Relaxed surfaces of Sr5V3O12F (P63/m)

Miller indices refer to the conventional cell with roughly a = 10.0 Å, c = 7.4 Å. A slab's termination, or an adsorbate's site, needn't be the most stable one. Unless it was free, the lattice is the bulk crystal's, which may come from another functional.

A (0001) slab (4 F, 48 O, 20 Sr and 12 V atoms), relaxed in r2SCAN:
84
Lattice="10.0079 0 0 -5.0039 8.6671 0 0 0 30.2754" pbc="T T F"
Sr 0 5.778 8.067
O -0.605 3.215 8.227
O 2.523 6.536 8.227
O -1.917 7.584 8.227
F 0 0 9.408
O 3.75 1.403 9.484
O 6.918 2.546 9.484
O 4.344 4.719 9.484
V -1.625 3.408 9.577
V 2.865 5.556 9.577
V -1.24 8.37 9.577
Sr 7.568 0.081 9.651
Sr 1.29 2.073 9.651
Sr 6.154 6.514 9.651
O 1.45 4.572 9.759
O -1.769 5.125 9.759
O 0.319 7.637 9.759
O -0.74 2.82 10.909
O 2.932 6.616 10.909
O -2.192 7.898 10.909
Sr 5.004 2.889 11.127
Sr 0 5.778 11.566
O 7.21 0.692 11.99
O 1.998 2.077 11.99
O 5.804 5.898 11.99
O 4.675 1.111 13.066
O 6.708 3.493 13.066
O 3.629 4.063 13.066
V 6.163 0.282 13.261
Sr -1.144 2.17 13.295
V 2.167 3.189 13.261
O 0.787 4.204 13.34
V 6.682 5.196 13.261
O -1.757 5.883 13.34
Sr 3.697 6.592 13.295
O 0.97 7.247 13.34
Sr -2.553 8.573 13.295
F 0 0 13.462
O 6.913 0.885 14.67
O 2.314 2.238 14.67
O 5.785 5.544 14.67
Sr 5.004 2.889 15.029
Sr 0 5.778 15.246
O -0.781 3.123 15.605
O 2.69 6.429 15.605
O -1.909 7.782 15.605
F 0 0 16.813
O 4.034 1.42 16.935
O 6.761 2.784 16.935
O 4.216 4.464 16.935
Sr 7.557 0.094 16.981
Sr 1.307 2.075 16.981
V -1.678 3.471 17.014
V 2.837 5.478 17.014
Sr 6.148 6.497 16.981
V -1.159 8.385 17.014
O 1.375 4.604 17.209
O -1.704 5.174 17.209
O 0.329 7.556 17.209
O -0.8 2.769 18.286
O 3.006 6.59 18.286
O -2.206 7.975 18.286
Sr 5.004 2.889 18.709
Sr 0 5.778 19.149
O 7.196 0.769 19.366
O 2.072 2.051 19.366
O 5.744 5.847 19.366
O 4.685 1.031 20.517
O 6.773 3.542 20.517
O 3.554 4.095 20.517
Sr -1.15 2.154 20.625
Sr 3.714 6.594 20.625
Sr -2.564 8.586 20.625
V 6.244 0.297 20.699
V 2.139 3.111 20.699
V 6.629 5.259 20.699
O 0.66 3.949 20.792
O -1.914 6.121 20.792
O 1.254 7.264 20.792
F 0 0 20.868
O 6.921 1.083 22.048
O 2.481 2.131 22.048
O 5.609 5.452 22.048
Sr 5.004 2.889 22.209

A (0001) slab (4 F, 48 O, 20 Sr and 12 V atoms), relaxed in r2SCAN with the first 34 atoms held:
84
Lattice="10.0079 0 0 -5.0039 8.6671 0 0 0 29.7655" pbc="T T F"
F 0 0 13.28
V 6.171 0.271 13.28
O 4.666 1.099 13.28
Sr -1.151 2.162 13.28
V 2.153 3.188 13.28
O 6.723 3.491 13.28
O 3.623 4.076 13.28
O 0.76 4.187 13.28
V 6.688 5.209 13.28
O -1.757 5.916 13.28
Sr 3.707 6.59 13.28
O 0.998 7.231 13.28
Sr -2.557 8.583 13.28
O 7.054 0.795 14.636
O 2.165 2.161 14.636
O 5.793 5.711 14.636
Sr 5.004 2.889 15.145
Sr 0 5.778 15.13
O -0.789 2.956 15.64
O 2.839 6.506 15.64
O -2.05 7.872 15.64
F 0 0 16.995
Sr 7.56 0.084 16.995
O 4.006 1.436 16.995
Sr 1.297 2.077 16.995
O 6.761 2.752 16.995
V -1.684 3.459 16.995
O 4.244 4.48 16.995
O 1.381 4.591 16.995
O -1.719 5.176 16.995
V 2.851 5.479 16.995
Sr 6.155 6.505 16.995
O 0.338 7.568 16.995
V -1.167 8.396 16.995
Sr 5.004 2.889 7.696
Sr 0 5.778 7.989
O -0.609 3.277 8.121
O 2.471 6.501 8.121
O -1.862 7.556 8.121
O 3.828 1.472 9.173
O 6.819 2.579 9.173
O 4.365 4.616 9.173
F 0 0 9.312
V -1.661 3.409 9.439
V 2.883 5.524 9.439
V -1.221 8.402 9.439
Sr 7.6 0.093 9.698
Sr 1.284 2.039 9.698
O 1.463 4.581 9.718
O -1.768 5.109 9.718
Sr 6.128 6.535 9.698
O 0.305 7.644 9.718
O -0.874 2.667 10.745
O 3.131 6.577 10.745
O -2.257 8.09 10.745
Sr 5.004 2.889 11.498
Sr 0 5.778 11.573
O 7.014 0.841 11.885
O 2.225 2.172 11.885
O 5.773 5.654 11.885
O -0.8 2.88 18.294
O 2.91 6.534 18.294
O -2.11 7.92 18.294
Sr 0 5.778 18.986
Sr 5.004 2.889 19.129
O 6.946 0.937 19.249
O 2.342 2.183 19.249
O 5.723 5.547 19.249
F 0 0 20.246
O 0.6 3.995 20.478
O -1.844 6.15 20.478
O 1.244 7.189 20.478
V 6.254 0.21 20.662
Sr -1.119 2.129 20.725
V 2.058 3.146 20.662
V 6.699 5.312 20.662
Sr 3.72 6.634 20.725
Sr -2.601 8.572 20.725
O 4.684 0.895 20.785
O 6.891 3.609 20.785
O 3.437 4.163 20.785
O 7.382 0.537 21.875
O 1.778 2.006 21.875
O 5.852 6.124 21.875

A (10-11) slab (4 F, 48 O, 20 Sr and 12 V atoms), relaxed in r2SCAN with the first 38 atoms held:
84
Lattice="10.0079 0 0 5.0039 11.4159 0 0 0 27.7128" pbc="T T F"
V 2.851 2.951 11.701
O 9.67 8.624 11.731
O 8.289 2.721 11.898
Sr 10.008 11.196 11.982
O 2.839 4.613 12.061
O 7.169 10.312 12.069
O 9.219 0.153 12.314
O 1.381 2.276 12.279
V 11.175 7.995 12.27
O 4.244 2.192 12.351
F 5.004 7.789 12.446
Sr 7.451 7.725 12.501
Sr 10.008 4.392 12.922
V 8.324 1.417 13.016
O 12.058 9.275 12.958
O 5.793 4.663 13.341
O 11.006 6.699 13.381
O 6.761 0.88 13.476
Sr 3.707 6.212 13.798
Sr 1.297 0.368 13.915
O 8.251 5.7 14.237
O 9.01 11.297 14.332
O 9.219 1.917 14.372
V 6.688 5.163 14.697
Sr 5.004 2.188 14.791
O 7.958 8.721 14.755
Sr 12.564 10.271 15.212
F 5.004 10.207 15.267
O 3.623 4.304 15.434
O 10.768 4.388 15.362
O 5.793 6.427 15.399
V 8.841 10.001 15.443
O 12.846 7.684 15.644
O 2.165 1.967 15.652
Sr 10.008 6.8 15.731
O 6.723 3.86 15.815
V 2.153 3.629 16.012
O 10.346 9.372 15.982
O 5.759 0.021 7.78
Sr 4.172 1.753 8.533
O 8.355 0.651 8.759
O 9.939 6.44 8.864
O 8.093 4.153 8.994
V 6.78 0.259 9.113
F 4.572 4.327 9.164
Sr 9.79 8.846 9.215
Sr 12.368 5.388 9.708
V 9.072 5.247 9.782
O 5.672 10.872 9.817
O 8.57 11.082 9.769
O 6 1.531 10.019
O 2.607 2.76 10.006
O 7.346 8.631 9.953
Sr 9.958 1.844 10.146
O 11.681 10.251 10.118
O 10.371 4.315 10.449
V 7.15 10.261 10.361
Sr 6.342 3.863 10.886
O 12.145 7.491 10.94
Sr 13.853 9.513 11.076
O 8.166 5.758 11.156
O 6.846 0.822 16.557
Sr 6.163 8.483 16.637
Sr 8.67 2.717 16.827
O 7.87 10.505 16.773
O 4.641 2.265 17.264
V 12.866 7.735 17.352
Sr 5.054 4.736 17.567
O 8.334 7.745 17.595
O 2.397 3.821 17.707
O 9.012 5.049 17.694
O 12.67 9.365 17.759
V 5.939 1.333 17.931
O 11.446 6.914 17.944
O 4.336 7.124 17.896
Sr 2.644 1.192 18.005
F 10.44 2.253 18.548
Sr 10.226 9.15 18.498
V 8.231 6.321 18.6
O 6.919 2.427 18.719
O 5.073 0.14 18.849
O 6.657 5.929 18.954
Sr 10.84 4.827 19.18
O 9.253 6.559 19.933

A (11-20) slab (6 F, 72 O, 30 Sr and 18 V atoms), relaxed in r2SCAN with the first 56 atoms held:
126
Lattice="7.4299 0 0 0 17.3342 0 0 0 30.4118" pbc="T T F"
O 4.217 5.711 11.915
O 6.928 5.711 11.915
O 5.572 12.854 11.944
O 1.857 16.235 12.366
Sr 0.008 2.889 12.704
Sr 3.707 2.889 12.704
F 1.857 8.667 12.704
F 5.572 8.667 12.704
Sr 3.723 14.445 12.704
Sr 7.422 14.445 12.704
O 5.572 1.099 13.042
O 1.857 4.48 13.464
O 0.502 11.623 13.493
O 3.213 11.623 13.493
O 1.857 1.436 13.702
Sr 5.572 10.829 13.855
V 1.857 17.064 13.871
Sr 5.572 6.59 14.001
O 5.572 4.076 14.085
V 1.857 12.126 14.388
O 1.857 13.843 14.423
O 5.572 14.583 14.461
O 0.502 16.539 14.754
O 3.213 16.539 14.754
V 1.857 5.479 14.857
O 0.502 6.506 14.869
O 3.213 6.506 14.869
Sr 1.857 8.751 15.151
Sr 5.572 17.25 15.26
O 4.217 2.161 15.543
O 6.928 2.161 15.543
V 5.572 3.188 15.555
O 4.217 9.462 15.658
O 6.928 9.462 15.658
O 1.857 11.419 15.951
O 5.572 12.158 15.989
V 5.572 13.876 16.024
O 1.857 4.591 16.327
Sr 1.857 2.077 16.411
V 5.572 8.938 16.541
Sr 1.857 15.173 16.557
O 5.572 7.231 16.71
O 5.572 4.187 16.948
O 4.217 14.378 16.919
O 6.928 14.378 16.919
O 1.857 7.568 17.37
F 1.857 0 17.708
F 5.572 0 17.708
Sr 3.723 5.778 17.708
Sr 7.422 5.778 17.708
Sr 0.008 11.556 17.708
Sr 3.707 11.556 17.708
O 5.572 9.766 18.046
O 0.502 2.956 18.497
O 3.213 2.956 18.497
O 1.857 13.147 18.468
O 2.334 7.678 7.61
Sr 3.553 5.748 8.017
O 7.195 9.076 7.953
Sr 0.099 11.538 7.998
F 5.629 17.232 7.989
O 1.545 13.365 8.354
O 0.634 2.705 8.53
O 3.41 3.268 8.468
V 1.353 8.728 8.526
O 2.038 10.269 8.695
Sr 5.661 2.074 8.882
O 5.588 12.755 9.073
Sr 5.515 15.244 9.188
V 1.922 3.413 9.354
O 1.795 5.114 9.533
O 5.418 6.161 9.512
O 3.127 15.314 9.692
V 1.775 14.248 9.761
O 0.418 15.272 10.013
O 1.069 8.193 10.145
Sr 1.828 0.116 10.227
Sr 6.054 8.61 10.252
O 7.069 10.963 10.43
V 5.607 11.857 10.538
O 4.451 10.625 10.65
O 4.226 0.819 10.663
O 6.941 0.828 10.731
O 1.966 2.676 10.921
O 5.582 3.559 10.904
V 5.563 5.27 10.986
O 1.926 13.281 11.19
Sr 2.005 10.694 11.301
V 5.563 0.275 11.554
Sr 1.823 6.453 11.643
O 5.531 15.898 11.716
O 1.898 10.103 18.696
Sr 5.607 2.214 18.769
V 1.867 8.392 18.858
Sr 5.425 15.307 19.111
O 5.504 12.72 19.222
V 1.867 3.397 19.425
O 1.847 5.108 19.508
O 5.464 5.991 19.49
O 0.489 7.839 19.681
O 3.204 7.849 19.749
O 2.979 15.377 19.762
V 1.822 14.144 19.873
O 0.361 15.039 19.982
Sr 1.376 0.057 20.16
Sr 5.602 8.551 20.185
O 6.361 0.474 20.267
O 7.012 10.729 20.399
O 4.303 10.687 20.72
V 5.655 11.754 20.651
O 2.012 2.506 20.9
O 5.635 3.553 20.879
V 5.508 5.254 21.058
Sr 1.915 10.757 21.223
O 1.842 13.246 21.339
Sr 1.769 6.593 21.53
O 5.391 15.732 21.717
O 4.02 5.399 21.944
O 6.796 5.962 21.882
V 6.076 17.273 21.885
O 5.885 12.636 22.058
Sr 3.877 2.919 22.395
F 1.8 8.77 22.423
Sr 7.331 14.463 22.414
O 0.235 16.925 22.459
O 5.096 0.99 22.801

A (10-12) slab (8 F, 96 O, 40 Sr and 24 V atoms), relaxed in r2SCAN with the first 92 atoms held:
168
Lattice="10.0079 0 0 0 18.8594 0 0 0 30.9233" pbc="T T F"
V 1.167 8.947 11.941
O 5.793 5.447 11.966
F 5.004 8.698 12.047
F 0 18.128 12.047
Sr 7.56 18.205 12.014
O 9.219 2.519 12.128
Sr 7.451 8.62 12.08
V 3.837 17.879 12.154
O 7.169 11.218 12.442
O 5.342 17.117 12.48
Sr 5.004 2.652 12.609
O 0.998 7.378 12.613
Sr 0 12.088 12.623
Sr 3.707 6.789 12.866
Sr 1.151 16.141 12.899
O 2.05 9.962 12.98
O 8.251 6.169 13.131
O 4.215 12.344 13.051
V 7.855 15.198 13.303
O 2.165 2.184 13.365
V 6.688 5.519 13.41
O 3.285 14.919 13.423
O 2.954 17.931 13.606
O 9.248 14.279 13.697
O 6.385 14.381 13.653
O 0.76 4.581 13.812
O 7.054 0.928 13.903
O 3.623 4.479 13.856
O 6.723 3.941 14.086
V 3.32 13.34 14.099
O 7.843 16.675 14.144
V 2.153 3.662 14.206
O 1.757 12.691 14.378
O 5.793 6.515 14.457
O 7.958 8.897 14.529
Sr 8.857 2.719 14.61
Sr 6.301 12.071 14.643
Sr 0 6.771 14.885
O 9.01 11.481 14.896
Sr 5.004 16.207 14.9
O 4.666 1.742 15.029
O 2.839 7.641 15.067
V 6.171 0.981 15.355
Sr 2.557 10.239 15.428
O 0.789 16.341 15.38
F 0 0.732 15.462
Sr 2.447 0.654 15.495
F 5.004 10.161 15.462
O 4.215 13.412 15.543
V 8.841 9.913 15.568
O 2.165 3.252 15.856
O 0.338 9.151 15.895
Sr 5.004 4.122 16.038
Sr 0 13.546 16.024
O 6.002 18.271 16.027
Sr 6.155 8.175 16.313
Sr 8.711 17.682 16.28
O 7.054 1.996 16.394
O 9.219 4.378 16.466
O 3.247 17.062 16.546
V 2.851 7.231 16.718
O 8.289 6.953 16.837
O 7.169 13.077 16.779
V 1.684 16.412 16.824
O 7.958 9.965 17.02
O 4.244 6.313 17.111
O 1.381 6.415 17.068
O 5.764 15.474 17.226
O 2.05 11.822 17.317
O 8.627 15.372 17.27
V 8.324 5.374 17.514
O 1.719 14.834 17.501
O 2.839 8.709 17.559
V 7.157 14.555 17.62
O 6.761 4.724 17.792
O 2.954 0.931 17.944
O 0.789 17.408 17.872
Sr 3.853 13.612 18.025
Sr 1.297 4.105 18.058
O 4.006 3.515 18.31
Sr 0 8.241 18.314
Sr 5.004 17.665 18.3
O 9.67 12.635 18.443
O 7.843 18.535 18.482
Sr 7.56 2.273 18.843
O 5.793 8.374 18.795
V 1.167 11.874 18.77
F 0 2.195 18.876
Sr 7.451 11.548 18.909
F 5.004 11.625 18.876
V 3.837 1.947 18.983
O 9.219 5.446 18.957
O 8.265 5.879 7.702
O 9.81 8.373 8.153
Sr 0.056 3.843 8.345
O 2.577 4.688 8.25
F 4.706 7.037 8.638
O 0.701 13.41 8.585
Sr 2.396 7.208 8.742
V 9.029 6.955 8.757
O 0.351 6.008 9.321
Sr 9.792 10.525 9.298
Sr 6.206 5.439 9.493
O 9.396 1.541 9.585
Sr 8.951 14.643 9.693
O 3.27 13.881 9.759
V 2.895 4.319 9.886
O 7.216 10.212 9.94
O 8.2 3.963 10.017
V 1.701 13.372 9.965
O 8.01 7.155 10.118
O 4.399 3.609 10.172
O 1.499 3.395 10.361
O 8.607 12.487 10.447
O 2.066 8.925 10.481
O 5.712 12.547 10.474
O 1.658 11.752 10.589
V 8.352 2.361 10.661
O 2.814 5.799 10.752
V 7.114 11.653 10.799
O 6.914 1.531 10.984
O 0.828 14.347 11.124
Sr 3.847 10.734 11.234
O 2.961 16.828 11.161
Sr 1.349 1.169 11.31
Sr 4.786 14.724 11.445
O 3.888 0.602 11.531
Sr 9.985 5.201 11.578
O 9.665 9.706 11.637
O 7.858 15.643 11.617
O 5.347 1.188 19.287
Sr 5.027 5.693 19.346
O 7.154 14.11 19.306
O 1.116 10.292 19.392
Sr 0.217 15.029 19.479
Sr 3.655 9.725 19.614
Sr 1.157 0.159 19.69
O 2.043 12.925 19.762
O 4.176 15.405 19.8
O 8.098 9.362 19.939
V 7.897 18.1 20.124
O 2.19 5.094 20.171
V 6.66 8.532 20.262
O 3.346 18 20.335
O 2.938 1.968 20.443
O 9.3 17.206 20.449
O 6.405 17.266 20.477
O 3.505 7.499 20.562
O 7.002 3.738 20.805
O 0.605 7.284 20.751
O 6.811 6.93 20.906
O 7.796 0.681 20.984
V 2.109 6.574 21.038
V 3.303 16.381 20.959
Sr 6.061 15.11 21.23
O 1.734 15.871 21.165
O 5.616 9.352 21.338
Sr 8.806 5.454 21.43
Sr 5.22 0.369 21.625
O 4.653 4.885 21.602
Sr 2.608 3.686 22.182
V 5.982 3.938 22.167
F 0.298 3.856 22.285
O 4.303 16.342 22.338
Sr 4.948 7.051 22.578
O 2.427 6.206 22.673
O 5.202 2.52 22.77
O 6.747 5.015 23.221
